Relaxed structures from a DFT study of these cases:
- HfCl4 adsorbed on a full inhibitor layer of methanesulfonic acid (bound by MeSO3H → CH3SO3* + ½ H2; 5.4 per nm²) on bare Cu(111)
- the reaction HfCl4 → HfCl3* + Cl* at a full inhibitor layer of methanesulfonic acid (bound by MeSO3H → CH3SO3* + ½ H2; 5.4 per nm²) on bare Cu(111)
- the reaction [CH3O3S]* + HfCl4 → Cl* + [CH3O3S]HfCl3* at a full inhibitor layer of methanesulfonic acid (bound by MeSO3H → CH3SO3* + ½ H2; 5.4 per nm²) on bare Cu(111)
- HfCl4 adsorbed on a full inhibitor layer of methanesulfonic acid (bound by MeSO3H → CH3SO3* + ½ H2; 5.4 per nm²), less one molecule per cell, on bare Cu(111)

They can include metastable forms and reference structures, such as a clean host or a free molecule. Learned potentials proposed many of the starting structures, and made any amorphous part.

A slab (C8Cl4Cu108H24HfO24S8), relaxed in r2SCAN+rVV10 with the first 54 atoms held:
177
Lattice="13.0813 0 0 -6.5407 11.3288 0 0 0 30" pbc="T T F"
Cu 2.907 0 6
Cu 7.267 0 6
Cu 11.628 0 6
Cu 0.727 1.259 6
Cu 5.087 1.259 6
Cu 9.448 1.259 6
Cu -1.454 2.518 6
Cu 2.907 2.518 6
Cu 7.267 2.518 6
Cu 0.727 3.776 6
Cu 5.087 3.776 6
Cu 9.448 3.776 6
Cu -1.454 5.035 6
Cu 2.907 5.035 6
Cu 7.267 5.035 6
Cu -3.634 6.294 6
Cu 0.727 6.294 6
Cu 5.087 6.294 6
Cu -1.454 7.553 6
Cu 2.907 7.553 6
Cu 7.267 7.553 6
Cu -3.634 8.811 6
Cu 0.727 8.811 6
Cu 5.087 8.811 6
Cu -5.814 10.07 6
Cu -1.453 10.07 6
Cu 2.907 10.07 6
Cu 1.454 0 8.056
Cu 5.814 0 8.056
Cu 10.174 0 8.056
Cu -0.727 1.259 8.056
Cu 3.634 1.259 8.056
Cu 7.994 1.259 8.056
Cu 1.454 2.518 8.056
Cu 5.814 2.518 8.056
Cu 10.174 2.518 8.056
Cu -0.727 3.776 8.056
Cu 3.634 3.776 8.056
Cu 7.994 3.776 8.056
Cu -2.907 5.035 8.056
Cu 1.454 5.035 8.056
Cu 5.814 5.035 8.056
Cu -0.727 6.294 8.056
Cu 3.634 6.294 8.056
Cu 7.994 6.294 8.056
Cu -2.907 7.553 8.056
Cu 1.454 7.553 8.056
Cu 5.814 7.553 8.056
Cu -5.087 8.811 8.056
Cu -0.727 8.811 8.056
Cu 3.634 8.811 8.056
Cu -2.907 10.07 8.056
Cu 1.454 10.07 8.056
Cu 5.814 10.07 8.056
Cu 10.887 1.238 10.13
Cu 2.174 1.261 10.095
Cu 6.528 1.257 10.124
Cu -0.005 2.502 10.135
Cu 4.348 2.517 10.126
Cu 8.709 2.49 10.105
Cu 10.889 3.741 10.118
Cu 2.17 3.768 10.107
Cu 6.533 3.759 10.135
Cu -0.01 5.004 10.124
Cu 4.346 5.021 10.131
Cu 8.716 4.998 10.1
Cu -2.173 6.272 10.087
Cu 2.169 6.27 10.13
Cu 6.531 6.267 10.105
Cu -0.015 7.523 10.098
Cu 4.332 7.528 10.093
Cu 8.713 7.529 10.087
Cu -2.201 8.794 10.122
Cu 2.174 8.795 10.093
Cu 6.524 8.783 10.077
Cu -4.364 10.038 10.081
Cu -0.018 10.063 10.098
Cu 4.336 10.058 10.095
Cu -2.169 11.319 10.087
Cu 2.172 11.315 10.123
Cu 6.524 11.328 10.091
Cu -3.65 11.283 12.046
Cu 0.782 1.194 12.143
Cu 5.029 1.272 12.134
Cu 9.443 3.758 12.148
Cu -1.498 4.974 12.119
Cu 7.321 5.05 12.137
Cu 0.715 6.275 12.131
Cu 5.071 6.326 12.115
Cu 9.45 6.272 12.059
Cu 2.884 7.534 12.134
Cu -1.495 7.557 12.119
Cu 7.255 7.554 12.114
Cu 0.693 8.792 12.065
Cu 5.099 8.792 12.072
Cu -1.505 10.032 12.135
Cu 2.888 10.045 12.137
Cu 7.252 10.037 12.062
Cu 0.714 11.305 12.11
Cu 5.077 11.255 12.124
Cu 9.452 1.233 12.169
Cu 2.896 2.482 12.151
Cu 7.258 2.501 12.167
Cu 11.647 2.48 12.158
Cu 0.722 3.747 12.168
Cu 5.101 3.766 12.162
Cu 2.911 5.012 12.175
Cu -3.697 8.797 12.177
O 8.779 2.531 13.739
O 2.231 3.75 13.766
O 7.123 0.125 14.095
O -1.655 5.09 14.138
O 0.529 6.16 14.123
O 5.22 6.41 14.116
O -1.5 7.51 14.136
O 2.83 7.575 14.08
O -4.277 7.951 14.055
O 2.861 9.989 14.086
O 5.225 11.19 14.137
O 0.786 1.083 14.212
O 4.931 1.187 14.186
O -1.326 2.298 14.18
O 5.215 3.974 14.178
O 7.327 5.201 14.188
O -1.44 10.1 14.161
S 5.747 0.024 14.599
S 12.442 1.073 14.627
S 5.907 5.203 14.613
S -0.865 6.26 14.585
H -4.24 10.706 14.704
S 2.502 8.784 14.875
O 6.742 8.809 15.028
S 8.141 8.549 15.239
S 8.676 2.389 15.295
S 2.118 3.909 15.315
O 1.148 8.8 15.377
H 2.628 1.634 15.597
H 10.637 3.624 15.647
H 9.177 4.668 15.602
C -4.109 10.057 15.569
O 9.31 1.168 15.716
O 7.3 2.589 15.689
H 4.082 2.673 15.71
O 0.743 3.71 15.711
O 2.758 5.125 15.738
H -3.063 9.818 15.729
H 4.634 8.754 15.84
C 3.039 2.562 15.986
C 9.602 3.73 15.953
C 3.619 8.766 16.231
C -0.859 6.294 16.329
C -0.701 11.312 16.344
C 12.384 1.011 16.373
C 5.848 5.284 16.354
O 8.418 7.687 16.434
H -4.565 10.504 16.452
H 6.376 0.878 16.649
H 11.328 1.047 16.64
H 4.793 5.258 16.622
H 6.309 6.229 16.635
H -0.284 7.174 16.614
H -0.153 10.405 16.594
H 12.824 0.062 16.678
H -0.145 1.869 16.748
H 6.404 4.435 16.743
H -0.387 5.376 16.669
H -1.894 6.377 16.656
H -1.712 11.288 16.745
H 3.408 7.869 16.811
H 3.433 9.666 16.815
H 9.491 3.642 17.032
H 2.898 2.631 17.065
Cl -2.458 8.874 18.314
Cl 6.54 9.183 18.343
Hf 8.503 7.902 18.628
Cl 8.429 5.566 18.714
Cl -4.563 8.204 20.945

A slab (C8Cl4Cu108H24HfO24S8), relaxed in r2SCAN+rVV10 with the first 54 atoms held:
177
Lattice="13.0813 0 0 -6.5407 11.3288 0 0 0 30" pbc="T T F"
Cu 2.907 0 6
Cu 7.267 0 6
Cu 11.628 0 6
Cu 0.727 1.259 6
Cu 5.087 1.259 6
Cu 9.448 1.259 6
Cu -1.454 2.518 6
Cu 2.907 2.518 6
Cu 7.267 2.518 6
Cu 0.727 3.776 6
Cu 5.087 3.776 6
Cu 9.448 3.776 6
Cu -1.454 5.035 6
Cu 2.907 5.035 6
Cu 7.267 5.035 6
Cu -3.634 6.294 6
Cu 0.727 6.294 6
Cu 5.087 6.294 6
Cu -1.454 7.553 6
Cu 2.907 7.553 6
Cu 7.267 7.553 6
Cu -3.634 8.811 6
Cu 0.727 8.811 6
Cu 5.087 8.811 6
Cu -5.814 10.07 6
Cu -1.453 10.07 6
Cu 2.907 10.07 6
Cu 1.454 0 8.056
Cu 5.814 0 8.056
Cu 10.174 0 8.056
Cu -0.727 1.259 8.056
Cu 3.634 1.259 8.056
Cu 7.994 1.259 8.056
Cu 1.454 2.518 8.056
Cu 5.814 2.518 8.056
Cu 10.174 2.518 8.056
Cu -0.727 3.776 8.056
Cu 3.634 3.776 8.056
Cu 7.994 3.776 8.056
Cu -2.907 5.035 8.056
Cu 1.454 5.035 8.056
Cu 5.814 5.035 8.056
Cu -0.727 6.294 8.056
Cu 3.634 6.294 8.056
Cu 7.994 6.294 8.056
Cu -2.907 7.553 8.056
Cu 1.454 7.553 8.056
Cu 5.814 7.553 8.056
Cu -5.087 8.811 8.056
Cu -0.727 8.811 8.056
Cu 3.634 8.811 8.056
Cu -2.907 10.07 8.056
Cu 1.454 10.07 8.056
Cu 5.814 10.07 8.056
Cu 13.064 0 10.085
Cu 10.887 1.239 10.127
Cu 2.174 1.264 10.092
Cu 6.53 1.259 10.122
Cu -0.004 2.505 10.133
Cu 4.349 2.518 10.123
Cu 8.709 2.489 10.104
Cu 10.889 3.741 10.113
Cu 2.171 3.77 10.105
Cu 6.534 3.761 10.133
Cu -0.008 5.006 10.122
Cu 4.348 5.024 10.129
Cu 8.716 4.997 10.097
Cu -2.172 6.273 10.081
Cu 2.167 6.271 10.129
Cu 6.536 6.273 10.113
Cu -0.015 7.524 10.096
Cu 4.333 7.529 10.092
Cu 8.711 7.53 10.086
Cu -2.199 8.795 10.114
Cu 2.175 8.796 10.092
Cu 6.527 8.779 10.081
Cu -4.364 10.043 10.072
Cu -0.015 10.065 10.093
Cu 4.338 10.057 10.093
Cu -2.167 11.322 10.083
Cu 2.175 11.315 10.123
Cu 9.454 6.269 12.05
Cu -3.647 11.288 12.04
Cu 0.783 1.198 12.137
Cu 5.03 1.274 12.132
Cu 2.897 2.486 12.147
Cu 9.445 3.757 12.145
Cu -1.497 4.972 12.108
Cu 7.324 5.047 12.135
Cu 0.707 6.281 12.135
Cu 5.077 6.33 12.116
Cu 2.885 7.533 12.129
Cu -1.502 7.561 12.115
Cu 7.268 7.559 12.147
Cu 0.693 8.794 12.06
Cu 5.102 8.794 12.071
Cu -1.501 10.035 12.127
Cu 2.89 10.043 12.141
Cu 7.255 10.045 12.052
Cu 0.718 11.306 12.105
Cu 5.077 11.258 12.115
Cu 9.455 1.233 12.17
Cu -1.433 2.482 12.154
Cu 7.258 2.501 12.168
Cu 0.722 3.751 12.169
Cu 5.1 3.769 12.156
Cu 2.91 5.018 12.173
Cu -3.689 8.806 12.155
O 8.782 2.527 13.738
O 2.212 3.76 13.761
O -4.449 7.926 14.021
O 7.132 0.133 14.091
O -1.684 5.073 14.127
O 0.477 6.185 14.125
O 5.249 6.42 14.119
O -1.583 7.495 14.14
O 2.814 7.55 14.075
O 2.866 9.965 14.093
O 5.216 11.195 14.124
O 0.784 1.077 14.206
O 4.931 1.176 14.186
O -1.323 2.301 14.179
O 5.191 3.982 14.171
O 7.328 5.164 14.19
O -1.415 10.089 14.151
S 5.757 0.019 14.594
S 12.44 1.071 14.621
S 5.908 5.195 14.611
S -0.919 6.256 14.582
H -4.267 10.685 14.674
S 2.483 8.76 14.87
O 6.675 8.874 15.115
S 8.068 8.553 15.248
S 8.674 2.379 15.295
S 2.103 3.916 15.313
O 1.121 8.786 15.346
C -4.096 10.021 15.522
H 2.61 1.64 15.593
H 9.175 4.656 15.615
H -3.05 9.742 15.6
O 9.308 1.157 15.712
O 7.297 2.576 15.684
H 4.069 2.675 15.689
H 10.635 3.61 15.662
O 0.729 3.717 15.711
O 2.742 5.133 15.735
H 4.596 8.708 15.88
C 3.027 2.568 15.976
C 9.598 3.717 15.964
C 3.572 8.724 16.248
C -0.913 6.278 16.328
C -0.697 11.298 16.339
C 12.385 0.997 16.366
C 5.843 5.266 16.353
O 8.375 7.678 16.426
H -4.467 10.478 16.44
H 11.33 1.019 16.636
H 4.785 5.28 16.614
H 6.341 6.188 16.646
H -0.354 7.166 16.618
H -0.121 10.407 16.584
H 12.837 0.05 16.661
H 6.348 0.879 16.654
H -0.151 1.858 16.746
H 6.363 4.392 16.737
H -0.423 5.366 16.659
H -1.949 6.34 16.657
H -1.71 11.234 16.733
H 3.341 7.823 16.815
H 3.38 9.621 16.836
H 9.481 3.623 17.042
H 2.9 2.639 17.057
Cl -2.463 8.864 18.273
Cl 6.554 9.2 18.387
Hf 8.503 7.895 18.627
Cl 8.409 5.558 18.701
Cl -4.508 8.174 20.945

A slab (C8Cu108H24O24S8), relaxed in r2SCAN+rVV10 with the first 54 atoms held:
172
Lattice="13.0813 0 0 -6.5407 11.3288 0 0 0 25" pbc="T T F"
Cu 2.907 0 6
Cu 7.267 0 6
Cu 11.628 0 6
Cu 0.727 1.259 6
Cu 5.087 1.259 6
Cu 9.448 1.259 6
Cu -1.454 2.518 6
Cu 2.907 2.518 6
Cu 7.267 2.518 6
Cu 0.727 3.776 6
Cu 5.087 3.776 6
Cu 9.448 3.776 6
Cu -1.454 5.035 6
Cu 2.907 5.035 6
Cu 7.267 5.035 6
Cu -3.634 6.294 6
Cu 0.727 6.294 6
Cu 5.087 6.294 6
Cu -1.454 7.553 6
Cu 2.907 7.553 6
Cu 7.267 7.553 6
Cu -3.634 8.811 6
Cu 0.727 8.811 6
Cu 5.087 8.811 6
Cu -5.814 10.07 6
Cu -1.453 10.07 6
Cu 2.907 10.07 6
Cu 1.454 0 8.056
Cu 5.814 0 8.056
Cu 10.174 0 8.056
Cu -0.727 1.259 8.056
Cu 3.634 1.259 8.056
Cu 7.994 1.259 8.056
Cu 1.454 2.518 8.056
Cu 5.814 2.518 8.056
Cu 10.174 2.518 8.056
Cu -0.727 3.776 8.056
Cu 3.634 3.776 8.056
Cu 7.994 3.776 8.056
Cu -2.907 5.035 8.056
Cu 1.454 5.035 8.056
Cu 5.814 5.035 8.056
Cu -0.727 6.294 8.056
Cu 3.634 6.294 8.056
Cu 7.994 6.294 8.056
Cu -2.907 7.553 8.056
Cu 1.454 7.553 8.056
Cu 5.814 7.553 8.056
Cu -5.087 8.811 8.056
Cu -0.727 8.811 8.056
Cu 3.634 8.811 8.056
Cu -2.907 10.07 8.056
Cu 1.454 10.07 8.056
Cu 5.814 10.07 8.056
Cu 10.883 1.238 10.124
Cu 2.159 1.255 10.095
Cu 6.53 1.256 10.13
Cu -0.013 2.506 10.134
Cu 4.354 2.515 10.107
Cu 8.706 2.496 10.104
Cu 10.881 3.745 10.106
Cu 2.169 3.769 10.1
Cu 6.537 3.767 10.133
Cu -0.006 5.001 10.092
Cu 4.351 5.019 10.129
Cu 8.719 5.022 10.138
Cu -2.194 6.27 10.105
Cu 2.187 6.268 10.1
Cu 6.535 6.287 10.137
Cu -0.007 7.532 10.057
Cu 4.34 7.53 10.094
Cu 8.705 7.512 10.137
Cu -2.193 8.794 10.083
Cu 2.187 8.798 10.086
Cu 6.553 8.791 10.112
Cu -4.373 10.057 10.069
Cu -0.013 10.069 10.093
Cu 4.336 10.063 10.097
Cu -2.178 11.32 10.084
Cu 2.17 11.312 10.146
Cu 6.527 11.314 10.119
Cu 0.713 8.795 12.035
Cu 0.761 1.243 12.147
Cu 5.031 1.274 12.132
Cu 2.888 2.5 12.111
Cu 11.612 2.486 12.138
Cu 5.067 3.752 12.146
Cu 9.444 3.763 12.14
Cu -1.444 4.966 12.08
Cu 7.301 5.038 12.145
Cu 0.714 6.281 12.053
Cu 5.051 6.323 12.122
Cu 2.882 7.516 12.132
Cu -1.437 7.563 12.066
Cu -3.642 8.801 12.071
Cu 5.085 8.787 12.054
Cu -1.501 10.028 12.101
Cu 7.27 10.059 12.126
Cu -3.638 11.326 12.053
Cu 0.699 11.294 12.145
Cu 5.059 11.253 12.121
Cu 9.431 1.224 12.169
Cu 7.244 2.499 12.161
Cu 0.728 3.762 12.178
Cu 2.889 5.01 12.177
Cu -3.608 6.289 12.226
Cu 7.27 7.555 12.23
Cu 2.886 10.025 12.181
O 8.657 2.455 13.764
O 2.043 3.93 13.858
O -0.976 7.448 14.037
O 2.193 7.437 14.012
O -4.801 10.005 13.954
O -1.132 5.014 14.071
O 5.084 6.312 14.14
O 2.747 9.796 14.141
O -1.655 10.051 14.149
O 5.171 11.216 14.132
O 0.444 11.294 14.146
O 4.851 1.146 14.183
O 0.67 1.231 14.197
O 11.581 2.317 14.16
O 5.055 3.885 14.196
O 7.187 5.049 14.169
O 7.505 7.744 14.278
O -3.124 6.362 14.417
S 12.337 1.133 14.614
S 5.78 5.097 14.611
S -1.67 6.277 14.607
S -0.951 11.268 14.603
S 2.313 8.619 14.93
S 7.809 9.009 14.97
S 8.565 2.29 15.304
S 1.987 4.008 15.4
H -2.976 8.689 15.414
H 2.413 1.697 15.547
H 4.57 8.22 15.462
H 10.494 3.596 15.587
H 8.993 4.58 15.599
O 9.231 1.086 15.723
O 7.195 2.464 15.734
H 3.912 2.667 15.66
O 1.125 8.812 15.72
O 6.746 9.474 15.823
C 9.468 3.665 15.941
O 0.63 3.865 15.871
O 2.698 5.176 15.866
C 2.875 2.587 15.968
C 3.648 8.303 16.03
C -3.874 8.757 16.019
C -1.266 6.306 16.316
C 12.294 1.102 16.36
C 5.797 5.184 16.358
H -0.184 6.206 16.372
C -0.921 11.216 16.352
H 11.243 1.033 16.635
H 6.303 6.114 16.616
H 3.418 7.379 16.557
H -4.05 7.847 16.589
H -0.39 10.303 16.619
H 12.844 0.214 16.665
H 6.16 0.773 16.68
H -0.323 2.027 16.698
H 6.337 4.309 16.713
H 4.757 5.194 16.68
H -1.589 7.263 16.721
H 3.694 9.158 16.702
H -3.832 9.621 16.68
H -1.952 11.217 16.701
H -1.752 5.467 16.807
H 9.416 3.569 17.027
H 2.776 2.604 17.054

A slab (C8Cu108H24O24S8), relaxed in r2SCAN+rVV10 with the first 54 atoms held:
172
Lattice="13.0813 0 0 -6.5407 11.3288 0 0 0 25" pbc="T T F"
Cu 2.907 0 6
Cu 7.267 0 6
Cu 11.628 0 6
Cu 0.727 1.259 6
Cu 5.087 1.259 6
Cu 9.448 1.259 6
Cu -1.454 2.518 6
Cu 2.907 2.518 6
Cu 7.267 2.518 6
Cu 0.727 3.776 6
Cu 5.087 3.776 6
Cu 9.448 3.776 6
Cu -1.454 5.035 6
Cu 2.907 5.035 6
Cu 7.267 5.035 6
Cu -3.634 6.294 6
Cu 0.727 6.294 6
Cu 5.087 6.294 6
Cu -1.454 7.553 6
Cu 2.907 7.553 6
Cu 7.267 7.553 6
Cu -3.634 8.811 6
Cu 0.727 8.811 6
Cu 5.087 8.811 6
Cu -5.814 10.07 6
Cu -1.453 10.07 6
Cu 2.907 10.07 6
Cu 1.454 0 8.056
Cu 5.814 0 8.056
Cu 10.174 0 8.056
Cu -0.727 1.259 8.056
Cu 3.634 1.259 8.056
Cu 7.994 1.259 8.056
Cu 1.454 2.518 8.056
Cu 5.814 2.518 8.056
Cu 10.174 2.518 8.056
Cu -0.727 3.776 8.056
Cu 3.634 3.776 8.056
Cu 7.994 3.776 8.056
Cu -2.907 5.035 8.056
Cu 1.454 5.035 8.056
Cu 5.814 5.035 8.056
Cu -0.727 6.294 8.056
Cu 3.634 6.294 8.056
Cu 7.994 6.294 8.056
Cu -2.907 7.553 8.056
Cu 1.454 7.553 8.056
Cu 5.814 7.553 8.056
Cu -5.087 8.811 8.056
Cu -0.727 8.811 8.056
Cu 3.634 8.811 8.056
Cu -2.907 10.07 8.056
Cu 1.454 10.07 8.056
Cu 5.814 10.07 8.056
Cu 10.892 1.247 10.128
Cu 2.171 1.264 10.099
Cu 6.528 1.256 10.124
Cu -0.003 2.497 10.135
Cu 4.348 2.52 10.128
Cu 8.71 2.492 10.103
Cu 10.892 3.749 10.119
Cu 2.169 3.77 10.109
Cu 6.531 3.759 10.131
Cu -0.012 5.004 10.125
Cu 4.345 5.022 10.134
Cu 8.717 5.001 10.098
Cu -2.17 6.279 10.09
Cu 2.172 6.272 10.127
Cu 6.525 6.264 10.092
Cu -0.009 7.523 10.09
Cu 4.338 7.529 10.091
Cu 8.718 7.532 10.071
Cu -2.197 8.801 10.113
Cu 2.181 8.797 10.091
Cu 6.529 8.803 10.08
Cu -4.384 10.039 10.108
Cu -0.017 10.068 10.095
Cu 4.337 10.07 10.095
Cu -2.173 11.323 10.086
Cu 2.173 11.319 10.128
Cu 6.535 11.309 10.132
Cu 7.252 7.527 12.048
Cu 0.703 8.796 12.048
Cu 5.074 8.8 12.048
Cu -3.646 11.294 12.046
Cu 5.033 1.284 12.138
Cu 9.441 3.759 12.145
Cu -1.503 4.994 12.131
Cu 7.322 5.04 12.128
Cu 0.724 6.271 12.124
Cu 5.072 6.332 12.127
Cu 9.449 6.275 12.059
Cu 2.885 7.533 12.138
Cu -1.468 7.563 12.11
Cu -3.664 8.781 12.142
Cu -1.498 10.046 12.129
Cu 2.884 10.047 12.145
Cu 0.715 11.309 12.119
Cu 5.055 11.283 12.13
Cu 0.78 1.202 12.155
Cu 9.444 1.244 12.167
Cu -1.437 2.508 12.156
Cu 2.894 2.49 12.157
Cu 7.259 2.503 12.158
Cu 0.724 3.751 12.168
Cu 5.102 3.779 12.168
Cu 2.912 5.011 12.176
Cu 7.246 10.021 12.187
O 8.789 2.521 13.789
O 2.235 3.762 13.812
O -4.115 8.006 14.014
O 11.635 0.012 14.147
O 7.119 0.075 14.121
O 0.561 6.105 14.125
O -1.37 7.58 14.135
O 2.824 7.56 14.093
O 2.828 9.977 14.101
O 0.751 1.079 14.227
O 4.967 1.221 14.203
O -1.279 2.434 14.2
O 5.198 4.043 14.178
O -1.689 5.173 14.169
O 7.363 5.171 14.182
O 5.32 6.482 14.152
O 6.954 9.352 14.16
O -1.5 10.131 14.168
S 5.735 0.026 14.606
S -0.672 1.164 14.631
S 5.951 5.233 14.624
S -0.821 6.294 14.588
S 8.038 8.709 14.943
S 2.61 8.766 14.925
H -3.819 10.723 14.887
S 8.664 2.402 15.329
S 2.15 3.925 15.352
H 2.653 1.647 15.611
H 9.131 4.701 15.573
O 1.356 8.767 15.641
H 4.87 8.769 15.558
O 7.279 2.569 15.713
H 4.115 2.677 15.714
H 10.595 3.683 15.727
C -4.109 10.02 15.665
O 9.321 1.209 15.799
O 0.784 3.73 15.79
O 2.801 5.136 15.779
C 3.074 2.569 16.004
C 9.546 3.784 15.984
O 7.569 7.881 16.022
C 3.925 8.763 16.098
H -3.229 9.569 16.119
C -0.792 6.35 16.336
C 12.362 1.091 16.381
C 5.907 5.255 16.371
H -4.739 10.503 16.41
C -0.72 11.29 16.354
H 4.852 5.303 16.638
H -0.134 7.179 16.595
H -0.176 10.376 16.591
H 12.757 0.118 16.668
H 6.369 0.845 16.673
H 11.313 1.177 16.661
H 6.374 4.33 16.704
H -0.388 5.401 16.681
H 6.456 6.138 16.687
H -1.814 6.517 16.675
H 3.822 7.859 16.695
H 3.81 9.659 16.707
H -1.735 11.279 16.746
H -0.113 1.913 16.756
H 2.949 2.629 17.085
H 9.389 3.733 17.062

A slab (C8Cl4Cu108H24HfO24S8), relaxed in r2SCAN+rVV10 with the first 54 atoms held:
177
Lattice="13.0813 0 0 -6.5407 11.3288 0 0 0 30" pbc="T T F"
Cu 2.907 0 6
Cu 7.267 0 6
Cu 11.628 0 6
Cu 0.727 1.259 6
Cu 5.087 1.259 6
Cu 9.448 1.259 6
Cu -1.454 2.518 6
Cu 2.907 2.518 6
Cu 7.267 2.518 6
Cu 0.727 3.776 6
Cu 5.087 3.776 6
Cu 9.448 3.776 6
Cu -1.454 5.035 6
Cu 2.907 5.035 6
Cu 7.267 5.035 6
Cu -3.634 6.294 6
Cu 0.727 6.294 6
Cu 5.087 6.294 6
Cu -1.454 7.553 6
Cu 2.907 7.553 6
Cu 7.267 7.553 6
Cu -3.634 8.811 6
Cu 0.727 8.811 6
Cu 5.087 8.811 6
Cu -5.814 10.07 6
Cu -1.453 10.07 6
Cu 2.907 10.07 6
Cu 1.454 0 8.056
Cu 5.814 0 8.056
Cu 10.174 0 8.056
Cu -0.727 1.259 8.056
Cu 3.634 1.259 8.056
Cu 7.994 1.259 8.056
Cu 1.454 2.518 8.056
Cu 5.814 2.518 8.056
Cu 10.174 2.518 8.056
Cu -0.727 3.776 8.056
Cu 3.634 3.776 8.056
Cu 7.994 3.776 8.056
Cu -2.907 5.035 8.056
Cu 1.454 5.035 8.056
Cu 5.814 5.035 8.056
Cu -0.727 6.294 8.056
Cu 3.634 6.294 8.056
Cu 7.994 6.294 8.056
Cu -2.907 7.553 8.056
Cu 1.454 7.553 8.056
Cu 5.814 7.553 8.056
Cu -5.087 8.811 8.056
Cu -0.727 8.811 8.056
Cu 3.634 8.811 8.056
Cu -2.907 10.07 8.056
Cu 1.454 10.07 8.056
Cu 5.814 10.07 8.056
Cu 10.883 1.248 10.114
Cu 2.161 1.271 10.148
Cu 6.513 1.255 10.142
Cu -0.02 2.481 10.127
Cu 8.707 2.498 10.108
Cu 2.177 3.742 10.094
Cu 6.532 3.751 10.145
Cu 10.895 3.755 10.141
Cu -0.026 5.009 10.084
Cu 4.377 5.012 10.102
Cu 8.717 4.999 10.093
Cu -2.16 6.28 10.106
Cu 2.18 6.281 10.065
Cu 6.548 6.265 10.082
Cu 4.352 7.528 10.076
Cu 8.725 7.539 10.072
Cu -0.018 7.561 10.12
Cu -2.201 8.798 10.132
Cu 2.144 8.79 10.093
Cu 6.535 8.798 10.082
Cu -4.379 10.049 10.114
Cu -0.014 10.055 10.13
Cu 4.349 10.053 10.066
Cu -2.174 11.323 10.106
Cu 2.16 11.328 10.1
Cu 6.531 11.307 10.129
Cu 4.333 2.512 10.198
Cu 2.992 5.011 12.043
Cu 0.691 6.328 12.036
Cu 9.448 6.274 12.047
Cu 0.686 3.7 12.076
Cu 7.326 5.04 12.134
Cu 5.108 6.327 12.091
Cu 2.908 7.539 12.079
Cu 7.273 7.53 12.051
Cu 5.094 8.803 12.059
Cu -1.498 10.035 12.134
Cu 2.883 10.05 12.052
Cu -3.649 11.302 12.073
Cu 0.746 11.303 12.116
Cu 5.014 11.271 12.097
Cu 0.734 1.201 12.197
Cu 9.43 1.239 12.155
Cu 5.044 1.265 12.214
Cu 7.25 2.501 12.176
Cu 11.605 2.507 12.173
Cu 5.103 3.766 12.218
Cu 9.438 3.76 12.152
Cu -1.5 5.013 12.191
Cu -1.462 7.53 12.17
Cu -3.657 8.776 12.159
Cu 0.73 8.794 12.23
Cu 7.246 10.037 12.165
Cu 2.883 2.482 12.338
Cl 1.497 5.061 13.694
O 8.666 2.55 13.816
O 3.41 8.315 13.916
O 5.327 6.554 14.108
O -4.075 8.206 14.078
O 6.909 9.431 14.102
O 0.682 11.281 14.11
O 4.775 11.292 14.105
O 0.471 0.947 14.214
O 11.604 2.384 14.244
O 5.173 4.132 14.239
O 7.363 5.23 14.192
O -1.324 7.463 14.193
O -1.43 10.038 14.152
O 5.091 1.121 14.307
O -1.855 5.114 14.282
O 1.085 8.559 14.507
S 12.147 1.069 14.641
O 2.757 2.574 14.586
S 5.95 5.323 14.632
S -0.699 11.228 14.63
H -3.861 10.964 14.759
S -5.057 8.929 14.942
S -1.403 6.285 15.046
S 2.42 8.297 15.022
S 8.498 2.393 15.342
C -4.196 10.328 15.578
H 2.845 10.498 15.638
O 7.115 2.572 15.713
H 8.989 4.639 15.696
O -0.128 6.002 15.734
O 9.115 1.169 15.792
H 10.444 3.602 15.848
O 2.506 7.022 15.781
S 2.598 2.812 16.013
H -3.514 6.777 15.968
C 9.39 3.708 16.083
O 7.589 8.139 16.063
C 2.944 9.534 16.132
H -3.346 9.927 16.127
H 4.95 2.906 16.174
H -4.856 10.894 16.23
O 2.276 4.275 16.259
C 12.068 0.938 16.384
C 5.933 5.459 16.373
C -2.508 6.65 16.358
H 3.984 9.312 16.369
C -0.532 11.019 16.361
H -0.006 10.075 16.501
H 11.011 0.935 16.638
H 6.478 6.37 16.613
H 12.547 0 16.657
H 6.576 0.535 16.746
O 1.653 1.967 16.692
H 4.893 5.535 16.691
H -0.475 1.778 16.814
C 4.142 2.604 16.83
H 6.41 4.57 16.778
H -2.134 7.574 16.8
H -1.521 10.957 16.807
H 2.32 9.468 17.023
H 4.222 1.547 17.061
H -2.433 5.85 17.093
H 9.207 3.613 17.154
Hf 1.377 5.858 17.25
H 4.102 3.183 17.753
Cl 0.433 7.929 18.1
Cl -0.102 4.416 18.412
Cl 3.194 5.919 18.779
